Relaxed structures: Fm-3m CeO2(111) on P63mc ZnO(0001)B

3 cells of CeO2(111) on 4 of ZnO(0001)B, with [11-2] along [11-20]; the film is strained by −2.7% and −2.7% in the plane and +3.4% along its normal. The learned potential PET-MAD placed the film on the substrate, for up to three pairs of terminations. DFT then relaxed up to 6 Å on each side of the interface, with the rest of the substrate held and the rest of the film rigid, and the same atoms of each slab alone.

The interface (18 Ce, 72 O and 36 Zn atoms), relaxed in r2SCAN+rVV10:
126
Lattice="6.4641 0 0 3.232 5.5981 0 0 0 56" pbc="T T F"
O 6.467 0.006 7.12
Zn 1.461 0.849 8.148
Zn 5.008 0.847 8.146
Zn 3.236 3.92 8.144
O 3.234 1.876 8.579
Zn 6.466 3.741 8.783
O 6.465 1.903 9.04
O 4.874 4.66 9.044
O 8.056 4.659 9.042
Zn 3.234 1.869 10.659
Zn 6.466 1.839 10.989
Zn 4.822 4.685 10.993
Zn 8.108 4.684 10.991
O 1.668 0.968 11.525
O 4.8 0.967 11.523
O 3.234 3.676 11.524
O 6.465 3.735 11.56
Zn 1.616 0.933 13.504
Zn 4.848 0.933 13.504
Zn 3.232 3.732 13.504
Zn 6.464 3.732 13.504
O 3.232 1.866 14.129
O 6.464 1.866 14.129
O 4.848 4.665 14.129
O 8.08 4.665 14.129
Zn 3.232 1.866 16.105
Zn 6.464 1.866 16.105
Zn 4.848 4.665 16.105
Zn 8.08 4.665 16.105
O 1.616 0.933 16.73
O 4.848 0.933 16.73
O 3.232 3.732 16.73
O 6.464 3.732 16.73
Zn 1.616 0.933 18.706
Zn 4.848 0.933 18.706
Zn 3.232 3.732 18.706
Zn 6.464 3.732 18.706
O 3.232 1.866 19.331
O 6.464 1.866 19.331
O 4.848 4.665 19.331
O 8.08 4.665 19.331
Zn 3.232 1.866 21.307
Zn 6.464 1.866 21.307
Zn 4.848 4.665 21.307
Zn 8.08 4.665 21.307
O 1.616 0.933 21.932
O 4.848 0.933 21.932
O 3.232 3.732 21.932
O 6.464 3.732 21.932
Zn 1.616 0.933 23.908
Zn 4.848 0.933 23.908
Zn 3.232 3.732 23.908
Zn 6.464 3.732 23.908
O 3.232 1.866 24.533
O 6.464 1.866 24.533
O 4.848 4.665 24.533
O 8.08 4.665 24.533
Zn 3.255 1.824 26.509
Zn 6.484 1.906 26.509
Zn 4.799 4.662 26.509
Zn 8.079 4.663 26.482
O 1.614 0.931 27.087
O 4.894 0.914 27.134
O 3.191 3.697 27.134
O 6.454 3.781 27.134
Zn 1.611 0.93 29.078
Zn 5.004 0.914 29.091
Zn 3.135 3.598 29.09
Zn 6.395 3.877 29.09
O 3.311 1.725 29.628
O 6.537 2.005 29.628
O 4.684 4.659 29.628
O 8.077 4.662 30.081
O 1.609 0.931 31.511
O 4.841 2.796 31.535
Ce 3.712 1.019 31.972
Ce 6.945 2.708 31.972
Ce 3.865 4.663 31.971
O 5.819 0.75 32.743
O 2.579 2.973 32.743
O 6.124 4.667 32.743
O 3.723 1.002 34.359
O 6.953 2.726 34.359
O 3.845 4.662 34.359
Ce 5.915 0.925 35.182
Ce 2.683 2.802 35.182
Ce 5.923 4.662 35.182
O 1.608 0.931 36.01
O 4.84 2.796 36.01
O 8.072 4.663 35.966
O 5.917 0.93 37.591
O 2.685 2.796 37.591
O 5.917 4.662 37.591
Ce 1.608 0.931 38.41
Ce 4.84 2.797 38.41
Ce 8.072 4.663 38.41
O 3.762 0.93 39.229
O 6.994 2.796 39.229
O 3.762 4.662 39.229
O 1.608 0.93 40.828
O 4.84 2.796 40.828
O 8.072 4.662 40.828
Ce 3.762 0.931 41.647
Ce 6.994 2.797 41.647
Ce 3.762 4.663 41.647
O 5.916 0.93 42.466
O 2.684 2.796 42.466
O 5.916 4.662 42.466
O 3.761 0.929 44.05
O 6.993 2.795 44.05
O 3.761 4.661 44.05
Ce 5.914 0.931 44.862
Ce 2.682 2.797 44.862
Ce 5.914 4.663 44.862
O 1.605 0.929 45.694
O 4.837 2.795 45.694
O 8.069 4.661 45.694
O 5.916 0.93 47.267
O 2.684 2.796 47.267
O 5.916 4.662 47.267
Ce 1.606 0.93 48.093
Ce 4.838 2.796 48.093
Ce 8.07 4.662 48.093
O 3.76 0.931 48.912
O 6.992 2.797 48.912
O 3.76 4.663 48.912

The strained slab of Fm-3m CeO2(111) alone (18 Ce and 36 O atoms), relaxed in r2SCAN+rVV10:
54
Lattice="6.4641 0 0 3.232 5.5981 0 0 0 32" pbc="T T F"
O 1.605 0.933 7.115
O 4.837 2.799 7.115
O 8.069 4.665 7.115
Ce 3.76 0.933 7.934
Ce 6.992 2.799 7.934
Ce 3.76 4.665 7.934
O 5.914 0.933 8.758
O 2.682 2.799 8.758
O 5.914 4.665 8.758
O 3.759 0.933 10.32
O 6.991 2.799 10.32
O 3.759 4.665 10.32
Ce 5.914 0.933 11.148
Ce 2.682 2.799 11.148
Ce 5.914 4.665 11.148
O 1.605 0.933 11.967
O 4.837 2.799 11.967
O 8.069 4.665 11.967
O 5.914 0.933 13.562
O 2.682 2.799 13.562
O 5.914 4.665 13.562
Ce 1.605 0.933 14.382
Ce 4.837 2.799 14.382
Ce 8.069 4.665 14.382
O 3.759 0.932 15.2
O 6.991 2.798 15.2
O 3.759 4.664 15.2
O 1.605 0.933 16.799
O 4.837 2.799 16.799
O 8.069 4.665 16.799
Ce 3.759 0.933 17.619
Ce 6.992 2.799 17.619
Ce 3.759 4.665 17.619
O 5.913 0.932 18.437
O 2.681 2.798 18.437
O 5.913 4.664 18.437
O 3.758 0.931 20.022
O 6.99 2.797 20.022
O 3.758 4.663 20.022
Ce 5.911 0.933 20.834
Ce 2.679 2.799 20.834
Ce 5.911 4.665 20.834
O 1.602 0.931 21.666
O 4.834 2.797 21.666
O 8.066 4.663 21.666
O 5.913 0.932 23.239
O 2.681 2.798 23.239
O 5.913 4.664 23.239
Ce 1.603 0.932 24.064
Ce 4.835 2.798 24.064
Ce 8.067 4.664 24.064
O 3.757 0.933 24.884
O 6.989 2.799 24.884
O 3.757 4.665 24.884

The interface (18 Ce, 72 O and 36 Zn atoms), relaxed in r2SCAN+rVV10:
126
Lattice="6.4641 0 0 3.232 5.5981 0 0 0 56" pbc="T T F"
Zn 3.262 1.895 7.125
Zn 6.437 1.898 7.131
Zn 4.85 4.635 7.13
O 1.617 0.942 7.385
O 4.85 0.963 7.398
O 3.241 3.739 7.398
O 6.46 3.741 7.402
Zn 4.848 0.887 9.332
Zn 3.189 3.76 9.336
Zn 6.507 3.761 9.339
Zn 1.617 0.937 9.47
O 3.239 1.874 10.012
O 6.459 1.873 10.012
O 4.848 4.663 10.013
O 8.081 4.67 10.051
Zn 3.232 1.866 11.987
Zn 6.464 1.866 11.987
Zn 4.848 4.665 11.987
Zn 8.08 4.665 11.987
O 1.616 0.933 12.613
O 4.848 0.933 12.613
O 3.232 3.732 12.613
O 6.464 3.732 12.613
Zn 1.616 0.933 14.588
Zn 4.848 0.933 14.588
Zn 3.232 3.732 14.588
Zn 6.464 3.732 14.588
O 3.232 1.866 15.213
O 6.464 1.866 15.213
O 4.848 4.665 15.213
O 8.08 4.665 15.213
Zn 3.232 1.866 17.189
Zn 6.464 1.866 17.189
Zn 4.848 4.665 17.189
Zn 8.08 4.665 17.189
O 1.616 0.933 17.814
O 4.848 0.933 17.814
O 3.232 3.732 17.814
O 6.464 3.732 17.814
Zn 1.616 0.933 19.79
Zn 4.848 0.933 19.79
Zn 3.232 3.732 19.79
Zn 6.464 3.732 19.79
O 3.232 1.866 20.415
O 6.464 1.866 20.415
O 4.848 4.665 20.415
O 8.08 4.665 20.415
Zn 3.232 1.866 22.391
Zn 6.464 1.866 22.391
Zn 4.848 4.665 22.391
Zn 8.08 4.665 22.391
O 1.616 0.933 23.016
O 4.848 0.933 23.016
O 3.232 3.732 23.016
O 6.464 3.732 23.016
Zn 1.61 0.887 25.003
Zn 4.848 0.932 24.958
Zn 3.273 3.749 25.003
Zn 6.427 3.758 25.003
O 3.226 1.863 25.543
O 6.465 1.871 25.543
O 8.085 4.66 25.543
O 4.848 4.664 25.782
Zn 3.316 1.793 27.488
Zn 6.358 1.826 27.489
Zn 8.1 4.772 27.488
Zn 4.848 4.664 27.874
O 4.847 0.931 28.163
O 1.597 1.035 28.254
O 3.151 3.663 28.254
O 6.562 3.694 28.254
Zn 1.616 2.797 29.188
O 1.618 2.801 31.075
O 4.851 0.935 31.219
O 4.851 4.667 31.17
Ce 0.521 0.895 31.955
Ce 3.817 2.803 31.954
Ce 6.981 4.705 31.955
O 2.668 0.965 32.765
O 5.967 2.81 32.766
O 2.684 4.628 32.765
O 6.992 0.919 34.327
O 3.794 2.797 34.327
O 6.998 4.687 34.327
Ce 2.695 0.936 35.165
Ce 5.929 2.801 35.165
Ce 2.695 4.666 35.165
O 4.85 0.935 35.982
O 1.618 2.801 35.968
O 4.85 4.667 35.979
O 2.696 0.935 37.577
O 5.928 2.801 37.577
O 2.696 4.667 37.577
Ce 4.85 0.935 38.397
Ce 1.618 2.801 38.397
Ce 4.85 4.668 38.397
O 0.54 0.935 39.215
O 3.772 2.801 39.215
O 7.004 4.667 39.215
O 4.85 0.935 40.814
O 1.618 2.801 40.814
O 4.851 4.667 40.814
Ce 0.541 0.935 41.634
Ce 3.773 2.801 41.634
Ce 7.005 4.668 41.634
O 2.695 0.935 42.452
O 5.927 2.801 42.452
O 2.695 4.667 42.452
O 0.54 0.934 44.036
O 3.772 2.8 44.036
O 7.004 4.666 44.036
Ce 2.693 0.936 44.849
Ce 5.925 2.802 44.849
Ce 9.157 4.668 44.849
O 4.848 0.934 45.681
O 8.08 2.8 45.681
O 4.848 4.666 45.681
O 2.694 0.935 47.253
O 5.926 2.801 47.253
O 2.694 4.667 47.253
Ce 4.848 0.934 48.079
Ce 1.617 2.8 48.079
Ce 4.848 4.667 48.079
O 7.003 0.936 48.898
O 3.771 2.802 48.898
O 7.003 4.668 48.898
